Relaxed structures: amorphous SiO2/HfO2 with an oxide layer of 50% B and 50% Ta

Each slab has the added oxide between SiO2 below and HfO2 above. Learned potentials melted, quenched and relaxed it. DFT then relaxed only its middle, for up to 12 steps.

A slab (B4Hf24O112Si24Ta4), relaxed in r2SCAN:
168
Lattice="10.5 0 0 0 10.5 0 0 0 29" pbc="T T F"
O 7.251 0.693 5.174
O 0.292 7.362 5.205
O 4.544 0.043 5.257
O 1.915 9.595 5.329
O 9.718 9.804 5.29
O 3.735 7.748 5.399
O 5.562 2.706 5.647
O 0.119 4.393 5.622
Si 5.759 1.071 5.811
Si 0.486 8.895 5.774
Si 3.477 9.357 5.779
Si 8.717 0.44 5.905
O 9.642 1.796 5.904
O 4.323 5.068 5.904
Si 0.344 5.976 6.101
Si 3.5 6.407 6.361
Si 5.507 4.121 6.519
Si 10.071 3.192 6.616
O 1.92 6.02 6.579
O 6.832 5.11 6.651
O 2.679 1.559 6.791
O 9.479 6.137 7.03
O 5.866 0.78 7.407
O 8.721 3.647 7.381
O 0.529 8.757 7.408
O 3.595 9.379 7.408
O 8.28 10.356 7.377
Si 8.234 5.179 7.518
O 0.654 3.058 7.832
O 4.152 6.838 7.788
O 6.113 8.684 7.793
Si 1.722 1.779 7.965
O 5.189 3.599 8.027
Si 6.819 10.139 8.06
Si 4.563 8.34 8.212
O 0.574 0.648 8.404
Si 0.458 9.596 8.78
O 7.973 5.731 9.024
O 2.467 1.787 9.473
Si 5.048 4.094 9.534
O 1.448 8.637 9.736
O 9.61 9.523 9.719
O 6.906 10.456 9.677
O 4.397 8.436 9.852
O 5.57 5.569 9.986
O 3.581 4.005 10.213
Si 7.061 6.085 10.279
O 6.073 3.148 10.37
Si 2.955 2.585 10.726
O 10.333 6.558 10.711
O 6.74 7.596 10.769
Si 0.865 7.813 10.994
Si 5.317 8.277 11.142
O 10.287 1.092 11.244
O 9.981 3.846 11.162
Si 9.758 10.053 11.241
Si 6.966 0.014 11.283
Si 9.605 5.366 11.527
O 4.153 1.875 11.607
O 7.952 5.513 11.559
Si 0.186 2.537 11.844
Si 5.64 2.493 11.768
O 1.767 2.811 11.802
O 2.076 7.092 11.81
O 5.717 9.658 11.859
O 8.32 9.943 11.938
O 6.796 1.423 12.044
O 0.217 8.951 11.985
O 4.645 7.59 12.525
O 5.701 3.542 12.987
O 9.842 5.653 13.139
O 10.214 2.507 13.404
O 3.6 5.072 13.4
Ta 3.034 6.898 13.415
Si 5.09 4.649 13.952
O 6.226 5.863 13.951
O 7.712 7.785 14.083
O 0.679 0.48 14.228
Ta 8.303 5.876 14.207
B 10.417 1.592 14.368
O 1.867 7.934 14.484
Ta 5.727 7.976 14.533
O 4.401 9.417 14.494
O 5.241 1.077 14.926
O 8.061 4.128 14.935
B 4.222 0.168 15.01
O 4.229 6.934 14.999
O 6.925 9.896 15.202
B 6.462 0.676 15.39
O 4.941 4.078 15.446
Hf 1.368 9.635 15.467
O 9.792 1.849 15.56
O 3.087 0.447 15.737
O 9.097 6.484 15.773
Hf 8.289 8.547 16.122
O 10.137 9.034 16.067
O 7.098 1.583 16.223
O 6.38 7.493 16.247
Ta 8.712 3.114 16.442
B 4.677 3.808 16.728
O 10.121 4.141 16.974
O 4.457 2.583 17.257
O 1.288 6.356 17.433
O 7.607 4.71 17.608
O 1.604 10.092 17.583
O 4.62 4.868 17.681
O 7.95 9.84 17.774
Hf 3.166 0.924 17.924
Hf 9.89 6.004 17.866
O 8.237 7.317 17.926
O 4.918 10.436 17.935
O 4.602 7.488 18.015
Hf 6.368 6.427 18.135
Hf 6.761 0.963 18.251
O 8.46 2.266 18.258
Hf 2.972 6.348 18.357
O 10.232 7.791 19.177
O 2.921 2.374 19.251
O 6.197 2.525 19.445
Hf 4.71 8.967 19.441
Hf 1.1 9.214 19.41
Hf 4.41 3.57 19.474
Hf 7.906 3.839 19.455
O 2.712 7.883 19.547
Hf 8.372 8.802 19.464
O 9.532 5.081 19.631
O 6.473 7.824 19.603
O 6.328 5.135 19.837
O 3.017 10.345 19.776
O 3.101 5.116 19.862
O 9.879 10.233 19.905
O 6.511 10.314 19.914
O 1.149 3.906 21.535
O 4.648 3.904 21.533
O 8.146 3.907 21.536
O 1.15 9.157 21.532
O 4.647 9.153 21.534
O 8.146 9.156 21.531
O 1.149 1.183 21.728
O 4.648 1.18 21.729
O 8.147 1.182 21.727
O 1.147 6.431 21.726
O 4.648 6.429 21.728
O 8.147 6.431 21.727
Hf 2.897 0.066 22.019
Hf 6.397 0.066 22.018
Hf 9.898 0.069 22.015
Hf 2.896 5.315 22.017
Hf 6.396 5.315 22.019
Hf 9.896 5.317 22.019
Hf 1.149 2.651 23.119
Hf 4.648 2.65 23.117
Hf 8.148 2.651 23.119
Hf 1.149 7.902 23.115
Hf 4.648 7.899 23.117
Hf 8.148 7.902 23.115
O 2.898 1.501 23.546
O 6.398 1.501 23.544
O 9.898 1.503 23.543
O 2.898 3.942 23.49
O 6.395 3.942 23.491
O 9.897 3.945 23.492
O 2.897 6.751 23.541
O 6.398 6.751 23.544
O 9.898 6.754 23.543
O 2.897 9.192 23.491
O 6.398 9.193 23.49
O 9.897 9.195 23.485

A slab (B4Hf24O112Si24Ta4), relaxed in r2SCAN:
168
Lattice="10.5 0 0 0 10.5 0 0 0 29" pbc="T T F"
O 6.674 5.241 5.144
O 9.338 4.465 5.285
O 5.724 2.921 5.388
O 8.583 6.984 5.374
O 5.652 0.36 5.518
O 3.814 4.537 5.599
O 0.122 8.522 5.616
O 7.84 9.416 5.612
O 0.932 2.723 5.661
Si 5.435 4.437 5.843
Si 8.158 5.497 5.774
O 5.369 8.294 5.764
O 1.144 0.239 5.859
O 3.397 1.702 5.952
O 3.029 6.829 5.98
Si 9.041 8.372 6.03
Si 5.002 1.686 6.134
Si 0.051 3.935 6.239
Si 6.322 9.556 6.178
Si 1.845 1.586 6.361
O 1.177 5.092 6.461
O 2.973 9.179 6.505
Si 1.333 9.261 6.463
Si 2.759 5.348 6.562
Si 4.019 7.942 6.596
O 5.596 4.886 7.405
O 8.157 5.403 7.401
O 9.838 3.473 7.633
O 5.412 1.902 7.68
O 8.956 8.503 7.652
O 6.14 9.698 7.796
O 1.737 1.59 7.981
O 4.577 7.365 8.033
O 0.969 8.95 8.019
O 3.217 5.222 8.145
Si 8.679 4.283 8.452
Si 4.744 5.787 8.458
O 9.903 0.354 8.714
Si 9.995 9.21 8.664
O 7.448 3.324 8.91
Si 6.253 2.257 9.014
Si 0.749 1.191 9.208
Si 5.81 10.026 9.337
O 6.74 0.834 9.643
O 9.271 5.01 9.744
O 4.269 10.442 9.676
O 5.284 5.707 9.932
O 5.189 2.929 10.007
O 1.725 0.332 10.172
O 0.258 2.402 10.197
O 9.807 8.683 10.178
O 6.125 8.752 10.273
Si 3.189 0.317 10.834
Si 8.845 5.19 11.297
O 7.28 4.817 11.445
Si 5.778 5.4 11.437
O 3.6 1.721 11.592
Si 4.896 2.716 11.58
O 9.242 6.665 11.73
Si 9.356 8.25 11.677
Si 6.355 8.376 11.833
O 3.081 9.655 11.962
Ta 10.382 2.486 12.055
O 4.782 4.28 12.104
O 5.89 6.849 12.137
O 7.889 8.777 12.095
O 8.499 1.966 12.222
O 9.699 4.258 12.26
O 6.099 2 12.355
O 0.32 0.745 12.683
O 10.371 8.716 12.85
B 7.332 1.881 12.929
O 5.473 9.227 12.869
O 1.327 3.122 13.104
Si 3.918 9.269 13.278
Si 10.445 10.082 13.729
O 2.337 5.827 13.953
O 3.336 7.967 13.985
O 7.379 1.646 14.282
O 8.99 10.413 14.376
O 3.894 10.488 14.352
B 2.416 7.068 14.481
Hf 2.192 3.997 14.639
O 4.04 2.917 14.713
B 8.577 1.163 14.773
O 1.052 10.035 14.905
O 6.307 4.788 15.207
O 9.364 1.948 15.543
O 1.595 7.416 15.536
Ta 3.574 1.044 15.809
O 1.974 2.07 15.816
O 0.62 4.364 15.91
B 7.307 4.748 16.138
Ta 5 3.688 16.23
O 3.418 4.737 16.358
O 8.453 5.444 16.379
O 5.126 1.709 16.556
Hf 0 6.291 16.579
Hf 1.132 9.248 16.701
O 10.024 8.22 16.779
Hf 0.244 2.409 16.857
O 6.91 3.904 17.201
O 3.022 10.303 17.198
O 0.322 0.463 17.663
O 1.525 6.394 17.938
O 9.509 3.29 18.238
O 4.476 3.508 18.157
O 4.369 6.422 18.337
O 1.628 3.132 18.413
Hf 2.883 4.902 18.52
O 9.606 6.284 18.461
Hf 8.251 4.814 18.592
O 5.232 9.971 18.633
O 8.318 10.096 18.85
O 1.43 8.942 19.058
Hf 3.46 9.961 19.31
Hf 10.131 10.154 19.491
O 6.529 4.981 19.674
Hf 0.511 6.93 19.754
O 6.641 7.912 19.806
Hf 5.3 2.908 19.876
Hf 0.257 3.347 19.909
Ta 5.362 6.598 19.872
Hf 6.714 10.058 19.873
O 6.693 1.599 19.956
O 1.415 5.094 20.081
O 3.88 1.312 20.226
O 9.939 1.45 20.309
O 4.058 4.816 20.334
O 3.966 8.257 20.325
O 9.255 4.669 20.364
O 9.662 8.323 20.36
O 5.352 3.087 21.945
O 5.358 10.084 21.95
O 0.103 3.101 21.951
O 0.111 6.606 21.962
O 5.359 6.582 21.953
O 0.109 10.092 21.954
O 2.823 3.09 22.138
O 8.075 3.096 22.145
O 2.829 6.593 22.149
O 2.828 10.09 22.146
O 8.081 6.595 22.157
O 8.079 10.091 22.15
Hf 3.939 1.341 22.427
Hf 9.188 1.345 22.431
Hf 3.943 4.839 22.428
Hf 9.193 4.845 22.441
Hf 3.944 8.341 22.433
Hf 9.197 8.345 22.445
Hf 1.355 3.094 23.534
Hf 6.601 3.089 23.533
Hf 1.361 6.595 23.544
Hf 6.606 6.588 23.541
Hf 1.355 10.094 23.539
Hf 6.604 10.088 23.538
O 5.304 1.34 23.903
O 0.055 1.353 23.905
O 0.062 4.849 23.914
O 5.308 4.833 23.906
O 5.309 8.337 23.911
O 0.06 8.353 23.925
O 2.498 1.344 23.956
O 7.746 1.342 23.956
O 2.505 4.84 23.956
O 7.751 4.838 23.965
O 2.504 8.345 23.962
O 7.75 8.342 23.967

A slab (B4Hf24O112Si24Ta4), relaxed in r2SCAN:
168
Lattice="10.5 0 0 0 10.5 0 0 0 29" pbc="T T F"
O 9.456 5.36 5.141
O 4.896 7.964 5.137
O 6.75 5.894 5.162
O 4.37 0.25 5.437
O 0.571 7.324 5.437
O 1.628 4.806 5.523
O 2.514 9.02 5.538
O 4.18 5.397 5.595
Si 5.356 6.507 5.756
O 6.089 2.103 5.904
O 3.513 2.834 5.882
Si 0.357 5.767 5.876
Si 4.083 9.208 5.861
O 0.042 10.028 5.891
Si 8.049 5.33 5.968
Si 1.043 8.726 6.098
Si 3.06 4.377 6.196
Si 4.574 1.642 6.255
O 7.927 3.803 6.476
O 8.487 1.21 6.673
Si 7.349 2.369 6.884
Si 9.803 0.37 7.095
O 8.207 6.273 7.288
O 5.62 6.753 7.338
O 4.476 9.098 7.442
O 0.142 5.611 7.497
O 1.114 8.47 7.69
O 0.369 1.413 7.8
O 2.906 4.525 7.819
O 4.504 1.344 7.86
O 9.441 9.755 8.224
Si 4.758 7.742 8.276
O 6.78 2.412 8.421
Si 9.351 6.058 8.402
O 3.315 7.041 8.442
Si 0.017 8.71 8.848
Si 5.657 1.367 8.967
Si 2.907 5.601 9.09
O 6.41 10.433 9.135
O 9.63 7.41 9.197
Si 0.38 1.873 9.397
O 8.808 4.962 9.452
O 5.617 7.947 9.599
O 0.317 3.469 9.736
O 9.506 1.204 9.962
O 1.697 6.21 10.063
O 3.924 4.9 10.161
O 0.926 8.891 10.175
O 4.913 1.845 10.323
Si 6.11 9.328 10.269
O 1.64 1.427 10.353
Si 9.653 4.234 10.617
Si 1.627 7.624 10.939
O 4.846 9.889 11.097
O 7.139 1.36 11.336
Si 8.729 1.541 11.336
O 7.314 8.95 11.277
O 3.099 8.1 11.435
O 8.883 3.143 11.518
Si 5.752 2.063 11.703
Si 4.195 4.342 11.654
O 10.032 5.335 11.695
Si 2.149 1.741 11.87
O 5.669 3.671 11.879
O 3.125 3.105 12.001
O 0.827 7.413 12.32
O 2.793 0.356 12.468
O 9.31 0.64 12.512
B 7.013 8.503 12.55
Ta 3.962 9.264 12.642
O 4.142 5.546 12.719
Si 0.288 6.022 12.931
O 1.047 2.251 12.98
O 5.284 1.302 13.059
O 5.792 8.797 13.127
O 7.88 7.739 13.241
O 1.481 5.052 13.408
B 4.452 1.319 14.149
O 3.667 7.772 14.06
Hf 9.998 1.229 14.235
Si 4.221 6.218 14.209
O 9.876 6.331 14.233
Hf 2.14 3.52 14.446
O 3.882 2.401 14.656
O 4.248 10.49 14.666
O 5.726 6.303 14.819
O 8.72 2.38 15.014
Hf 7.639 6.824 14.967
O 3.492 5.087 15.199
O 1.274 1.407 15.299
O 9.466 10.133 15.344
O 8.218 5.01 15.58
O 0.654 3.879 15.751
O 6.638 8.712 15.97
Hf 10.216 5.563 16.1
Ta 4.752 9.305 16.13
O 8.988 7.61 16.42
O 6.207 3.386 16.722
O 3.438 8.226 16.749
Ta 8.297 9.61 16.654
Hf 8.158 3.237 16.756
O 2.727 3.075 17.012
Hf 4.43 4.098 16.97
Ta 1.196 1.959 17.065
O 7.721 0.806 17.249
O 0.882 6.625 17.386
O 9.917 2.115 17.619
O 4.948 10.355 17.554
O 9.267 4.849 17.769
O 4.127 5.956 17.845
O 1.687 0.414 17.874
Hf 2.608 7.342 18.435
O 9.053 9.431 18.375
Hf 9.823 7.434 18.523
O 7.818 6.887 18.588
O 4.402 3.994 19.003
O 8 3.032 19.067
B 3.98 5.255 19.122
Hf 8.495 1.065 19.239
O 0.91 8.373 19.241
B 6.735 7.156 19.397
O 6.039 8.292 19.395
O 3.311 8.866 19.424
Hf 8.314 4.948 19.675
Hf 4.988 10.027 19.743
Hf 1.607 10.204 19.779
O 6.711 0.625 20.05
O 3.202 6.019 19.951
O 10.299 0.759 20.107
O 9.914 6.116 20.051
O 3.314 0.72 20.177
O 6.568 6.002 20.175
O 1.444 4.728 21.821
O 4.951 4.729 21.823
O 8.445 4.725 21.824
O 1.444 9.977 21.82
O 4.954 9.978 21.822
O 8.445 9.976 21.825
O 1.444 2.001 22.013
O 4.947 2.003 22.015
O 8.444 2.001 22.021
O 1.446 7.252 22.013
O 4.948 7.253 22.016
O 8.447 7.251 22.018
Hf 3.196 0.889 22.304
Hf 6.695 0.885 22.31
Hf 10.194 0.886 22.307
Hf 3.197 6.138 22.305
Hf 6.697 6.136 22.308
Hf 10.195 6.137 22.306
Hf 1.445 3.472 23.402
Hf 4.946 3.472 23.405
Hf 8.445 3.472 23.408
Hf 1.448 8.722 23.403
Hf 4.95 8.722 23.405
Hf 8.448 8.721 23.407
O 3.194 2.324 23.828
O 6.693 2.322 23.835
O 10.196 2.324 23.832
O 3.195 4.764 23.774
O 6.695 4.762 23.782
O 10.194 4.764 23.779
O 3.197 7.574 23.83
O 6.697 7.571 23.834
O 10.199 7.574 23.831
O 3.197 10.015 23.773
O 6.696 10.012 23.783
O 10.196 10.014 23.78

A slab (B4Hf24O112Si24Ta4), relaxed in r2SCAN:
168
Lattice="10.5 0 0 0 10.5 0 0 0 29" pbc="T T F"
O 3.771 7.743 5.114
O 9.585 5.311 5.218
O 9.465 2.635 5.341
O 9.933 0.17 5.392
O 1.26 6.575 5.391
O 5.697 9.625 5.395
O 1.648 9.165 5.492
O 7.476 1.032 5.755
Si 2.315 7.725 5.811
O 9.752 8.157 5.771
O 6.062 6.858 5.886
Si 5.131 8.196 5.901
Si 10.224 6.617 5.956
Si 9.016 1.282 6.109
O 4.958 1.707 6.092
Si 9.757 3.975 6.146
Si 0.182 9.459 6.108
Si 6.038 0.501 6.218
O 5.662 4.224 6.46
O 0.708 3.971 6.863
Si 4.71 3.021 7.03
O 3.136 3.356 7.058
Si 5.891 5.716 7.06
O 8.655 4.036 7.335
O 2.402 7.455 7.421
O 9.818 6.382 7.527
O 4.741 8.423 7.472
O 9.345 1.273 7.729
O 0.458 9.829 7.684
O 6.136 0.165 7.778
Si 1.774 3.389 7.928
O 4.539 5.926 7.951
O 7.151 5.95 8.049
Si 8.667 5.42 8.168
Si 3.788 7.325 8.228
O 1.317 1.88 8.359
Si 0.189 0.711 8.518
O 5.104 2.772 8.574
Si 6.441 0.2 9.337
O 1.896 4.146 9.367
O 8.941 5.275 9.801
O 3.729 7.476 9.834
O 7.481 9.575 9.846
O 6.842 1.665 9.975
Si 5.613 2.732 10.045
O 5.025 10.271 10.046
O 10.473 0.449 10.076
O 2.539 0.191 10.574
O 5.647 4.251 10.554
O 6.19 7.859 10.846
O 4.41 2.115 10.941
Si 4.034 0.559 11.039
Si 1.684 3.886 10.984
B 6.925 8.996 10.977
Si 1.142 0.772 11.153
Si 4.65 7.5 11.18
O 1.341 2.349 11.358
Si 9.222 4.965 11.404
O 0.349 4.678 11.475
O 3.086 4.265 11.746
O 8.225 3.706 11.841
Si 4.705 4.563 11.87
O 4.72 6.147 12.035
O 3.894 8.483 12.193
O 7.001 9.625 12.175
O 0.774 10.475 12.485
O 4.223 0.263 12.617
O 8.91 6.021 12.622
O 5.666 3.879 13.018
B 3.794 9.538 13.03
O 7.104 1.69 13.097
Si 7.221 3.303 13.074
Si 7.367 0.119 13.38
O 8.922 10.394 13.69
Si 10.496 0.109 13.893
O 3.162 9.433 14.204
O 0.252 1.642 14.386
O 7.876 3.896 14.464
Hf 8.394 6.091 14.59
O 6.399 10.154 14.612
O 6.513 6.432 14.854
O 0.599 9.455 14.859
O 1.603 6.608 15.225
O 3.454 5.081 15.334
B 2.121 5.329 15.347
O 8.953 7.808 15.386
Ta 2.154 8.462 15.432
O 1.234 4.275 15.529
Ta 0.801 2.478 16.004
O 3.992 7.758 16.005
Hf 5.05 5.951 16.076
O 2.177 1.305 16.179
O 8.348 9.894 16.436
O 9.04 5.225 16.454
B 8.725 8.587 16.474
Ta 6.463 10.441 16.48
O 6.811 1.708 16.61
Hf 7.762 3.494 16.576
O 9.573 2.067 16.722
O 6.146 4.513 16.904
O 4.575 10.454 16.871
O 2.259 9.292 17.063
O 8.803 8.026 17.735
Hf 4.237 8.754 17.841
O 6.295 8.981 17.951
Hf 2.637 0.91 18.131
O 4.134 2.185 18.133
O 1.172 2.573 18.099
O 4.615 6.64 18.105
Hf 9.756 6.22 18.159
O 0.956 7.287 18.237
O 8.235 3.142 18.516
Hf 9.511 1.223 18.713
O 0.631 10.485 18.869
O 8.03 6.079 19.234
O 3.172 9.735 19.255
O 8.28 10.348 19.321
O 10.346 4.879 19.488
Hf 7.824 8.416 19.559
Hf 1.188 8.643 19.632
Hf 4.552 3.038 19.795
O 3.149 4.692 19.761
Hf 1.224 3.573 19.873
O 5.745 4.8 19.858
Ta 4.438 6.238 19.917
Hf 7.692 4.224 20.013
O 9.789 7.882 20.208
O 2.735 2.105 20.308
O 10.026 2.279 20.316
O 2.885 7.348 20.3
O 6.014 7.457 20.307
O 6.372 2.43 20.359
O 1.034 3.526 21.959
O 4.54 3.525 21.953
O 8.038 3.527 21.956
O 1.039 8.777 21.969
O 4.541 8.778 21.969
O 8.043 8.78 21.97
O 1.038 0.999 22.156
O 4.539 0.998 22.155
O 8.039 0.999 22.163
O 1.04 6.251 22.157
O 4.54 6.252 22.152
O 8.039 6.254 22.157
Hf 2.789 2.115 22.439
Hf 6.289 2.114 22.441
Hf 9.788 2.117 22.445
Hf 2.79 7.368 22.45
Hf 6.29 7.369 22.449
Hf 9.79 7.369 22.451
Hf 1.039 4.78 23.543
Hf 4.539 4.778 23.537
Hf 8.037 4.778 23.541
Hf 1.039 10.033 23.552
Hf 4.538 10.033 23.552
Hf 8.039 10.031 23.556
O 2.79 3.487 23.908
O 6.288 3.484 23.91
O 9.785 3.486 23.916
O 2.789 8.739 23.923
O 6.29 8.736 23.925
O 9.792 8.739 23.926
O 2.789 0.682 23.973
O 6.286 0.68 23.977
O 9.79 0.682 23.977
O 2.791 5.927 23.971
O 6.287 5.926 23.97
O 9.789 5.927 23.971

A slab (B4Hf24O112Si24Ta4), relaxed in r2SCAN:
168
Lattice="10.5 0 0 0 10.5 0 0 0 29" pbc="T T F"
O 0.125 0.099 5.205
O 0.422 7.996 5.262
O 2.744 9.601 5.412
O 8.546 9.056 5.508
O 8.246 1.367 5.629
Si 1.164 9.407 5.67
O 7.656 3.997 5.813
O 8.871 6.288 5.772
Si 9.131 0.048 5.911
Si 9.46 7.758 5.992
O 6.388 6.367 6.349
O 4.395 0.877 6.361
O 4.925 8.612 6.426
Si 7.702 5.45 6.548
Si 7.792 2.586 6.619
Si 3.871 9.848 6.596
O 3.899 6.18 7.069
Si 5.206 7.167 7.109
O 3.931 3.467 7.173
O 6.352 2.299 7.272
O 1.158 9.436 7.282
Si 4.771 2.083 7.405
O 9.299 10.493 7.541
O 9.624 7.905 7.628
O 8.867 2.793 7.83
Si 3.706 4.853 8.005
Si 10.282 9.322 8.088
O 7.91 5.144 8.153
O 3.472 9.816 8.184
O 2.251 5.004 8.703
O 5.641 7.363 8.674
O 4.45 1.598 8.918
Si 8.786 3.986 8.941
O 10.265 4.531 9.117
O 4.853 4.912 9.156
Si 4.311 0.05 9.37
O 5.843 10.057 9.584
O 10.457 9.498 9.721
Si 1.129 4.959 9.831
Si 5.448 6.252 9.858
O 8.004 3.558 10.271
O 0.913 6.35 10.642
O 6.774 5.869 10.686
O 8.189 10.119 10.736
O 3.578 10.281 10.779
O 1.497 3.839 10.912
O 4.382 6.807 10.944
Si 6.607 10.222 11
Si 9.601 9.471 11.121
Si 7.747 4.756 11.325
O 1.811 1.435 11.647
O 9.155 5.442 11.583
O 9.627 7.964 11.681
O 6.134 1.049 11.784
Si 10.305 6.517 11.828
O 6.215 8.927 11.921
Si 2.759 0.221 12.076
Si 1.139 2.823 12.076
O 10.091 2.562 12.402
O 4.521 3.137 12.518
Si 4.279 6.769 12.549
O 1.9 9.44 12.615
O 9.982 10.239 12.575
O 7.25 4.121 12.721
O 2.888 6.123 12.984
B 5.431 9.043 13.03
O 5.472 5.963 13.245
O 4.357 8.248 13.215
O 3.656 0.719 13.347
O 0.362 6.151 13.305
Ta 5.401 1.926 13.384
O 1.731 3.512 13.47
Si 0.681 9.748 13.65
Si 6.49 4.935 13.911
O 5.726 9.977 13.983
O 7.506 1.398 14.09
Hf 9.521 1.71 14.091
Ta 1.791 5.214 14.2
O 1.035 0.695 14.39
O 5.814 3.731 14.734
O 7.742 8.235 14.656
O 7.517 5.844 14.771
O 0.418 8.687 14.804
Ta 7.366 10.093 15.012
O 9.617 3.291 15.195
O 9.222 0.006 15.335
O 4.716 1.719 15.313
B 7.444 7.089 15.355
Hf 2.99 0.695 15.484
O 3.27 5.137 15.473
O 0.785 5.268 15.918
O 2.321 2.438 16.12
O 2.977 9.283 16.099
Hf 4.258 3.595 16.23
Si 10.105 4.25 16.385
O 7.063 7.171 16.657
Hf 10.482 9.312 16.742
O 6.661 10.054 16.65
B 2.753 8.24 16.912
O 8.973 5.033 17.199
O 1.476 7.788 17.208
O 5.48 4.622 17.361
O 3.713 7.42 17.515
O 0.941 0.465 17.585
O 3.55 0.952 17.624
O 0.22 3.322 17.589
O 9.327 7.851 17.644
O 8.941 10.325 17.867
O 2.886 3.896 17.968
Hf 7.111 5.474 17.977
Hf 2.3 5.797 18.006
Ta 1.961 2.126 18.182
Hf 7.425 8.837 18.161
O 7.637 3.545 18.631
O 6.398 6.997 19.033
O 5.717 9.403 19.037
O 0.584 5.634 19.07
O 6.116 1.726 19.161
B 7.287 2.345 19.191
Hf 9.665 3.918 19.318
Hf 4.507 0.502 19.385
Hf 10.035 0.302 19.462
Hf 10.031 7.397 19.49
Hf 4.533 7.672 19.453
O 0.534 9.086 19.48
O 0.508 2.145 19.595
O 3.225 6.067 19.706
O 3.035 1.921 19.821
O 8.586 5.671 19.806
O 8.45 1.916 19.876
O 8.463 8.975 19.93
O 3.368 9.254 19.887
O 4.434 0.393 21.524
O 9.686 0.394 21.536
O 4.434 3.9 21.529
O 9.685 3.897 21.537
O 4.433 7.393 21.526
O 9.686 7.391 21.536
O 1.907 0.393 21.722
O 7.158 0.394 21.726
O 1.904 3.897 21.717
O 7.159 3.895 21.727
O 1.904 7.39 21.723
O 7.158 7.395 21.729
Hf 3.023 2.146 22.004
Hf 8.276 2.144 22.017
Hf 3.024 5.644 22.009
Hf 8.276 5.646 22.02
Hf 3.022 9.142 22.006
Hf 8.274 9.145 22.018
Hf 0.441 0.392 23.117
Hf 5.684 0.393 23.111
Hf 0.442 3.893 23.118
Hf 5.688 3.894 23.114
Hf 0.439 7.391 23.121
Hf 5.683 7.394 23.115
O 1.589 2.146 23.534
O 4.391 2.145 23.478
O 6.832 2.144 23.538
O 9.646 2.144 23.491
O 1.588 5.639 23.541
O 6.832 5.643 23.542
O 9.643 5.65 23.497
O 4.39 5.653 23.488
O 1.589 9.141 23.539
O 4.391 9.145 23.479
O 6.833 9.145 23.542
O 9.647 9.146 23.49
